Relaxed structures: amorphous As22Ge15Te63

A learned potential made each cell by melting and quenching, and DFT then relaxed it at 0 K.

A cell of the glass, with its volume free (As22Ge15Te63), relaxed in r2SCAN+rVV10:
100
Lattice="14.8548 0 0 0 14.8548 0 0 0 14.8548" pbc="T T T"
Te 14.441 12.085 0.074
Te 8.071 3.279 0.218
Te 5.673 12.692 0.333
Te 9.483 6.358 0.795
Te 6.303 7.485 0.805
As 3.48 14.387 0.818
Ge 8.967 0.872 0.936
As 13.466 14.397 0.889
Te 0.771 1.14 1.099
Te 8.315 10.336 1.444
Te 3.689 8.418 1.549
Te 1.746 11.851 1.853
Te 12.537 9.175 1.974
As 9.53 12.611 2.194
Te 4.95 4.986 2.307
Ge 10.038 8.474 2.273
Te 0.222 5.672 2.356
Te 7.341 14.15 2.429
As 6.737 3.059 2.505
Te 12.348 2.565 2.698
Te 4.005 0.567 3.291
Te 9.987 1.215 3.345
Te 13.113 13.504 3.337
Ge 13.059 7.016 3.353
Ge 1.385 0.478 3.531
As 11.06 5.6 3.678
Te 7.433 6.608 4.041
As 0.701 13.013 3.997
As 8.344 4.113 4.089
Te 4.666 12.216 4.156
As 1.878 6.312 4.369
As 9.831 7.592 4.581
Te 3.483 4.123 4.662
Te 5.454 9.61 4.793
Te 0.75 9.635 5.059
Te 9.183 11.768 5.249
Ge 12.824 2.38 5.262
Te 0.628 2.044 5.52
Ge 13.831 7.788 5.575
Te 7.024 2.682 5.907
Te 11.466 4.559 6.135
Te 11.725 0.202 6.331
Te 0.321 5.736 6.41
Te 4.493 6.224 6.445
As 7.274 10.064 6.664
As 3.979 12.597 6.677
Te 8.16 13.827 6.812
As 3.794 0.214 7.013
As 12.629 11.113 7.303
Te 12.082 8.524 7.385
Te 0.259 13.755 7.511
Ge 6.206 4.543 7.55
Te 1.756 9.54 7.605
Ge 6.258 12.174 7.578
Te 8.402 5.873 8.057
As 2.796 3.525 8.213
Te 5.491 8.543 8.36
Ge 0.005 11.304 8.368
As 14.085 2.681 8.541
Te 5.806 0.906 8.711
Ge 12.198 1.069 8.739
Te 10.156 2.712 8.717
As 2.337 14.431 8.915
As 11.214 11.813 9.274
Ge 1.427 1.84 9.433
As 4.997 3.333 9.402
Te 1.957 5.586 9.657
As 5.564 12.666 9.932
As 7.343 7.364 9.961
Te 8.885 9.495 10.135
Te 12.148 13.989 10.512
Te 4.493 10.315 10.642
Te 13.584 4.215 10.68
Ge 10.983 3.833 10.917
Te 4.276 6.332 10.88
Te 12.627 7.949 10.972
Te 0.138 11.154 10.997
Te 7.875 13.001 11.034
Ge 12.386 10.553 11.082
Te 7.54 2.231 11.248
Ge 0.471 8.363 11.339
Te 9.427 5.694 11.88
Te 1.262 2.057 12.041
As 3.739 1.017 12.174
Te 10.382 1.975 12.663
Te 6.775 0.03 12.795
Te 2.246 13.791 12.779
Te 4.704 4.569 12.994
Te 6.067 8.577 13.079
Te 8.735 9.701 13.072
Te 3.736 11.428 13.306
Ge 11.07 7.067 13.491
Te 11.581 11.046 13.476
Te 13.229 5.371 13.899
As 2.797 7.713 14.027
Te 0.331 8.563 14.046
Te 12.709 2.679 14.166
Te 2.292 5.155 14.226
Te 10.245 13.734 14.536
Te 4.438 1.786 14.618

A cell of the glass, with its volume free (As22Ge15Te63), relaxed in r2SCAN+rVV10:
100
Lattice="14.9717 0 0 0 14.9717 0 0 0 14.9717" pbc="T T T"
Ge 9.633 5.193 0.111
Te 8.978 2.751 0.265
Te 10.276 9.22 0.406
Te 4.599 5.854 0.455
Te 12.876 13.31 0.515
Te 4.914 2.025 0.562
Te 5.962 9.948 0.602
Te 1.351 14.851 0.667
Te 13.273 2.661 1.401
As 3.996 8.324 1.497
Te 7.981 8.399 1.882
As 2.76 1.495 2.072
Te 5.972 14.284 2.148
Ge 12.387 0.331 2.237
Te 13.607 9.588 2.202
As 14.425 12.067 2.226
Te 9.891 14.594 2.272
Te 0.986 6.642 2.357
Te 10.417 5.87 2.512
Ge 4.553 5.204 2.976
Te 2.678 10.595 3.12
Te 6.482 3.363 3.411
Te 7.155 12.071 3.38
Te 3.633 14.516 3.706
As 0.649 8.884 3.843
Te 13.339 3.911 3.861
As 2.225 5.198 4.158
Te 5.483 7.376 4.177
Ge 13.207 12.526 4.321
As 0.798 3.017 4.372
Te 8.421 5.065 4.398
Te 13.387 0.123 4.641
Te 9.01 0.904 4.55
Te 10.936 11.159 4.689
As 12.587 7.842 5.163
Ge 8.068 13.543 5.357
Te 3.836 10.863 5.652
Te 4.283 2.343 5.814
Te 8.412 8.8 5.873
Te 14.848 11.255 5.933
Ge 3.847 8.294 6.056
Te 1.526 6.919 6.3
Te 10.493 7.069 6.546
As 9.951 12.584 6.707
Te 13.452 5.913 6.763
As 12.92 9.715 6.801
Te 5.99 14.238 6.762
Te 0.282 3.005 6.943
Te 4.841 4.773 7.188
Te 8.263 3.359 7.287
Te 1.93 14.039 7.41
Ge 2.439 1.625 7.511
Te 10.827 2.492 7.721
Ge 8.842 10.563 7.737
As 14.418 14.672 8.104
Te 5.367 7.865 8.186
Te 14.862 8.393 8.307
Te 6.504 10.977 8.772
As 7.197 13.525 8.964
Te 1.867 10.33 9.124
Te 13.3 12.482 9.116
Te 7.139 1.952 9.498
Ge 5.114 3.626 9.51
Te 10.487 9.806 9.695
Ge 3.383 8.345 9.874
Te 2.87 2.374 10.023
Te 9.649 5.731 10.111
As 10.914 3.41 10.232
Te 13.412 4.243 10.213
As 14.929 0.844 10.276
Te 2.088 6.092 10.251
Te 5.17 14.156 10.531
As 12.594 0.301 10.97
Te 5.405 5.44 11.351
As 8.708 10.099 11.635
Te 1.029 13.807 11.646
As 13.454 13.039 11.678
Te 0.056 7.834 11.81
Te 9.412 13.952 11.847
Ge 7.914 5.036 11.954
As 11.696 7.476 12.086
Te 4.691 8.968 12.069
As 6.123 12.515 12.385
Te 8.134 2.485 12.512
Ge 13.564 3.866 12.795
As 2.766 10.576 12.817
As 10.227 11.63 12.89
Te 3.895 1.515 12.988
Ge 2.087 6.666 13.098
Ge 9.533 8.199 13.055
Te 13.043 9.506 13.119
Te 12.36 1.6 13.291
Ge 1.181 1.331 13.367
As 7.508 14.13 13.659
As 7.912 6.54 13.919
Te 0.888 4.272 13.981
Te 12.153 5.793 14.129
Te 4.131 12.468 14.086
Te 8.637 12.034 14.932
Te 1.939 9.28 14.962

A cell of the glass, with its volume free (As22Ge15Te63), relaxed in r2SCAN+rVV10:
100
Lattice="14.8342 0 0 0 14.8342 0 0 0 14.8342" pbc="T T T"
Te 9.14 1.32 0.071
Te 3.263 3.212 0.112
Te 6.155 12.582 0.314
Ge 11.247 14.695 0.619
Te 14.223 11.67 0.664
Te 11.888 3.723 0.942
Te 5.788 6.642 1.003
Te 10.257 12.292 1.081
Te 14.431 7.446 1.209
Ge 5.537 3.92 1.533
As 3.963 12.267 1.73
Te 3.503 0.918 1.807
Te 4.188 9.655 1.94
Te 7.22 0.869 1.984
Te 9.719 6.22 2.345
As 0.388 3.902 2.497
Te 1.854 6.112 2.452
Te 12.699 0.66 2.591
Ge 13.709 13.076 2.799
As 13.034 5.026 2.996
Ge 7.374 7.159 3.047
Ge 11.062 9.064 3.082
Te 7.853 9.752 3.299
Te 13.883 8.979 3.468
Te 11.369 11.931 3.619
Te 8.294 3.041 3.719
Te 4.168 4.556 3.828
Ge 3.128 2.174 4.046
Te 4.76 13.091 4.131
Te 7.516 13.59 4.154
Te 2.878 9.49 4.402
Te 0.876 13.188 4.427
Te 0.696 2.75 4.831
Te 12.33 3.368 4.977
Te 6.801 6.111 5.47
Te 10.053 4.906 5.687
Te 14.072 6.98 5.716
Te 10.856 8.378 5.71
As 7.749 1.545 5.772
As 8.312 9.085 5.84
As 4.987 9.691 6.005
Te 10.144 0.502 6.087
Te 4.176 1.001 6.158
Te 13.979 14.556 6.444
As 9.368 11.218 6.543
Ge 1.196 8.596 6.735
Te 2.723 6.365 6.901
Te 12.987 10.917 6.892
Te 7.187 12.611 7.005
As 5.105 7.447 7.088
Ge 0.422 12.278 7.278
As 3.715 3.242 7.575
As 7.435 3.089 7.731
Te 14.044 5.083 8.064
Te 3.728 10.656 8.106
Ge 8.921 14.338 8.138
Te 9.787 4.088 8.379
As 1.431 2.765 8.454
As 1.472 0.281 8.57
Te 12.463 0.618 8.933
As 7.07 0.951 8.938
Te 7.559 8.519 9.053
Te 9.523 10.599 9.118
Ge 13.083 9.622 9.157
Te 0.694 8.739 9.403
Te 11.598 7.413 9.527
Ge 10.728 13.298 9.563
As 4.544 2.731 9.89
Ge 5.557 9.978 9.936
Te 3.703 14.336 9.87
Te 5.642 5.175 10.071
Te 0.238 12.366 10.293
As 14.619 0.149 10.426
As 14.166 6.2 10.41
As 2.183 3.028 10.8
Te 2.193 5.665 10.792
As 12.839 11.205 11.091
Te 6.764 12.014 11.087
Ge 7.815 1.132 11.279
Te 13.129 3.841 11.496
Te 9.271 3.315 11.632
As 9.869 7.722 11.558
Te 4.501 8.487 11.793
Te 9.612 14.076 11.852
Te 7.205 5.031 12.404
As 3.755 14.642 12.467
Te 2.959 10.638 12.621
Te 14 9.425 12.693
As 10.067 9.934 12.716
Te 5.693 1.532 12.91
Ge 4.874 12.445 12.85
Te 12.585 0.235 13.177
Te 2.303 5.971 13.548
Te 11.369 6.659 13.528
Te 14.161 4.13 14.049
Te 0.219 0.965 14.214
Te 8.123 8.998 14.214
As 11.869 9.158 14.273
Te 1.363 13.183 14.326
Ge 8.774 6.384 14.627

A cell of the glass, with its volume free (As22Ge15Te63), relaxed in r2SCAN+rVV10:
100
Lattice="14.9666 0 0 0 14.9666 0 0 0 14.9666" pbc="T T T"
Te 1.825 1.727 0.15
As 12.906 1.433 0.208
Te 11.707 5.431 0.405
Te 8.049 4.136 0.45
Ge 5.525 3.498 0.918
Te 8.089 14.649 0.863
Te 0.379 14.73 1.468
Te 3.931 5.306 2.004
As 7.977 10.569 2.032
As 8.669 2.191 2.091
Te 11.6 8.993 2.119
Ge 13.661 10.593 2.13
Te 0.956 9.317 2.244
Te 11.371 1.784 2.255
Te 5.651 1.384 2.393
Te 5.842 12.071 2.361
Ge 12.582 6.525 2.626
Te 14.55 3.446 2.784
Te 0.244 6.128 2.917
Te 7.761 7.127 2.852
As 2.416 14.04 3.006
As 4.846 9.788 3.293
Te 10.045 11.682 3.37
Te 13.58 12.639 3.795
Te 9.25 14.37 3.825
As 7.176 9.348 4.07
As 1.178 12.306 4.335
Te 2.62 1.304 4.381
Te 9.032 3.898 4.532
As 6.776 5.35 4.524
Te 11.269 5.681 4.793
Te 0.015 1.905 5.073
Te 6.671 14.284 5.117
Te 3.779 10.31 5.696
Te 11.323 1.84 5.882
Te 3.14 6.871 5.861
Te 10.422 8.803 6.031
Te 6.854 1.911 6.09
Te 14.744 9.428 6.071
Te 3.474 4.131 6.231
Te 9.686 11.501 6.612
As 0.961 13.266 6.605
Te 14.046 5.144 6.787
Te 7.287 5.909 7.023
Te 3.546 13.418 7.069
Ge 5.063 7.196 7.612
Te 5.726 9.74 7.565
Ge 1.331 4.203 7.709
As 11.827 0.069 7.819
As 10.426 3.465 7.773
Ge 13.969 7.575 7.776
As 0.659 11.13 7.919
As 9.401 14.544 7.958
Ge 8.503 1.873 8.209
Te 3.598 1.001 8.387
Te 11.397 7.873 8.395
Te 13.109 11.652 8.623
Te 0.987 1.797 8.824
Te 12.136 2.181 9.356
Te 9.672 11.146 9.437
Te 6.316 13.484 9.439
Ge 1.92 5.642 9.612
Te 0.452 7.771 9.936
Te 4.44 6.151 9.954
Te 6.916 2.744 10.167
As 8.911 13.544 10.151
Te 7.436 8.034 10.313
Te 10.076 5.375 10.738
Ge 5.826 0.524 11.035
As 2.892 13.342 11.092
Te 3.441 9.493 11.203
As 13.033 12.027 11.208
As 0.394 11.173 11.596
Te 1.54 4.055 11.669
Te 13.414 14.654 11.657
As 3.461 0.635 11.833
Te 12.76 8.313 12.077
Ge 5.766 8.867 12.128
Te 9.55 1.543 12.208
Te 13.182 3.744 12.156
Ge 7.906 6.122 12.173
Ge 4.182 11.681 12.432
Te 10.478 9.617 12.725
As 10.616 3.88 12.783
Te 6.717 11.164 12.961
As 1.181 13.096 12.955
Te 6.888 14.338 13.205
Ge 11.499 0.358 13.445
Te 4.467 3.516 13.461
Te 1.272 6.221 13.454
As 14.609 9.789 13.488
Te 8.898 7.883 14.127
Te 4.068 0.129 14.355
Ge 3.659 5.788 14.407
Te 5.556 7.569 14.404
Ge 1.843 9.076 14.651
Te 2.73 11.684 14.709
Te 13.464 11.726 14.743
As 13.695 3.802 14.752
Te 10.431 13.316 14.759

A cell of the glass, with its volume free (As22Ge15Te63), relaxed in r2SCAN+rVV10:
100
Lattice="14.9496 0 0 0 14.9496 0 0 0 14.9496" pbc="T T T"
Te 8.283 2.731 0.017
Te 0.811 11.667 0.046
Te 12.472 8.746 0.094
Ge 9.407 11.437 0.091
Te 11.892 12.264 0.103
Ge 2.75 9.995 0.371
Te 0.131 6.661 0.945
Te 13.743 0.628 0.997
Ge 11.179 14.742 1.067
Te 5.868 4.991 1.302
Te 5.224 0.925 1.492
Ge 1.756 4.691 1.523
As 6.745 9.816 1.553
Ge 13.178 3.069 1.677
Te 10.244 8.109 1.824
As 6.919 14.011 2.237
As 9.025 10.425 2.287
Te 2.962 14.44 2.29
Te 3.675 6.053 2.67
Te 10.959 3.818 2.904
Te 0.001 10.036 2.872
Te 2.941 9.973 3.003
Te 12.218 11.66 3.177
Te 8.393 0.968 3.252
Te 0.303 3.404 3.356
As 10.321 14.091 3.596
Ge 8.392 6.978 3.733
Te 6.146 8.592 3.81
Ge 13.892 5.671 4.148
Te 0.539 13.147 4.336
Te 7.235 4.754 4.638
Ge 3.424 0.128 4.784
Te 12.271 0.342 4.86
Te 4.887 2.284 4.886
Te 1.246 6.704 5.144
Ge 11.523 2.808 5.25
Te 14.534 9.044 5.494
As 9.131 10.399 5.547
Te 10.327 6.866 5.616
As 4.479 13.018 5.705
Te 8.816 13.005 5.671
Te 1.106 0.44 5.912
Te 2.297 11.556 5.868
Te 12.658 11.541 6.069
Te 13.452 4.112 6.378
Ge 8.786 5.078 6.711
Te 6.934 9.887 6.914
Te 9.626 2.607 7.042
Te 4.571 6.012 7.069
Ge 4.395 3.378 7.232
As 10.883 9.943 7.244
As 2.126 6.033 8.117
Te 4.155 14.092 8.071
Te 1.989 3.191 8.171
As 11.878 14.172 8.278
Te 2.522 9.067 8.374
Te 13.831 0.964 8.523
As 7.727 6.33 8.575
Te 6.868 13.987 8.555
As 6.213 2.584 8.758
As 10.07 11.68 8.778
Te 13.914 6.291 9.025
As 0.013 9.682 9.038
Te 0.461 12.289 9.168
As 11.653 4.973 9.389
Te 7.966 10.23 9.528
As 6.548 4.673 10.034
Te 9.917 6.943 9.963
Ge 12.972 12.809 10.034
As 11.734 1.054 10.055
Te 4.423 1.791 10.518
Te 11.648 10.661 10.655
Te 8.674 1.351 10.923
Te 2.447 5.998 10.884
Te 5.689 8.214 10.876
As 8.714 3.951 11.043
Te 6.972 12.757 11.002
Ge 2.991 8.69 11.089
As 14.815 6.546 11.497
Te 11.999 3.783 11.716
Te 14.848 9.183 11.682
As 3.403 12.295 11.952
Te 12.696 14.502 12.076
Te 6.292 0.589 12.259
As 0.888 12.159 12.343
Te 0.722 14.81 12.43
Te 14.797 3.433 12.955
Te 8.809 9.633 13.237
Te 3.514 14.527 13.343
As 8.239 4.837 13.358
Te 5.579 4.9 13.432
Ge 5.417 8.503 13.439
Te 11.808 6.356 13.601
Te 4.786 11.162 13.984
Te 2.976 7.66 14.06
Te 10.848 1.86 14.345
Te 2.42 3.227 14.47
Ge 13.58 4.83 14.822
Te 8.11 13.697 14.804
As 7.455 8.033 14.87

A cell of the glass, with its volume free (As22Ge15Te63), relaxed in r2SCAN+rVV10:
100
Lattice="14.9715 0 0 0 14.9715 0 0 0 14.9715" pbc="T T T"
Te 3.407 13.866 0.058
Ge 2.377 1.434 0.159
As 9.326 11.884 0.334
Te 14.836 1.95 0.406
Te 7.929 5.662 0.676
Te 6.241 11.631 0.676
Ge 9.358 14.319 0.752
Te 1.085 5.453 0.945
Ge 2.073 7.925 1.002
Te 6.878 0.012 1.244
As 0.389 9.725 1.199
Te 11.25 2.571 1.576
As 1.521 13.114 1.775
Te 9.277 8.237 2.1
Te 13.44 8.323 2.238
Te 3.714 1.76 2.393
Ge 9.55 4.35 2.43
As 2.972 11.24 2.593
As 10.448 0.369 2.786
As 3.779 7.853 2.779
Te 3.65 5.189 2.891
Te 11.326 10.803 3.333
As 8.061 0.674 3.516
Te 13.158 12.848 3.461
Ge 2.183 14.86 3.466
Te 10.701 6.38 3.624
Te 14.95 1.283 3.849
Te 4.92 12.502 3.798
Te 7.801 3.211 3.987
As 14.926 6.716 4.069
Te 8.999 12.22 4.304
Ge 1.987 8.123 4.414
Te 1.442 10.638 4.657
Te 6.838 6.765 4.837
As 6.172 9.351 4.767
Te 12.55 4.105 5.211
Te 2.018 4.676 5.178
As 5.249 0.477 5.272
As 8.529 9.862 5.38
As 3.314 13.87 5.432
Ge 14.187 0.464 6.166
Te 13.721 12.889 6.184
Te 14.004 7.895 6.285
As 8.999 0.034 6.537
Te 3.501 7.21 6.501
Te 11.971 1.826 6.647
Te 4.868 2.54 6.902
Te 6.638 13.843 6.856
Ge 12.472 5.936 7.144
Te 4.884 9.729 7.054
Te 7.917 6.024 7.266
Te 10.31 7.322 7.816
Te 10.795 11.36 7.77
Te 0.936 0.832 8.047
Te 8.185 10.361 7.958
Te 8.79 2.142 8.23
Te 0.936 4.42 8.194
Ge 1.854 6.876 8.639
Te 10.186 13.926 8.624
Te 1.654 12.315 8.733
As 6.291 1.603 8.883
As 3.734 13.914 9.148
Te 13.26 9.823 9.211
Te 13.459 4.97 9.372
Ge 14.58 14.037 9.672
Te 5.406 3.954 9.902
Te 5.412 12.091 10.017
Te 0.49 8.531 10.229
Te 3.041 10.302 10.296
As 7.788 4.939 10.402
Te 3.733 6.794 10.519
Te 10.714 9.437 11.374
Te 8.052 10.461 11.519
Ge 3.079 14.209 11.481
Te 0.762 0.327 11.744
Te 12.718 2.19 11.672
As 1.599 3.647 11.744
Te 7.156 7.075 11.825
As 8.67 3.264 11.99
As 11.619 11.973 12.136
Te 8.353 14.584 12.145
Te 4.956 0.838 12.388
Te 10.761 4.705 12.545
As 2.316 5.917 12.652
As 2.981 12.122 12.839
Te 0.344 12.153 12.94
Ge 9.247 12.303 12.857
Ge 3.301 2.695 13.216
Ge 14.549 3.444 13.203
Te 12.347 14.821 13.309
Ge 9.207 6.629 13.414
Te 14.901 9.437 13.575
Te 4.534 4.913 13.749
As 9.95 0.814 13.818
Te 3.42 8.812 13.915
Te 7.415 3.158 14.331
Te 13.698 5.7 14.252
Te 10.531 8.653 14.38
Te 12.048 11.823 14.752
Te 6.046 8.968 14.89
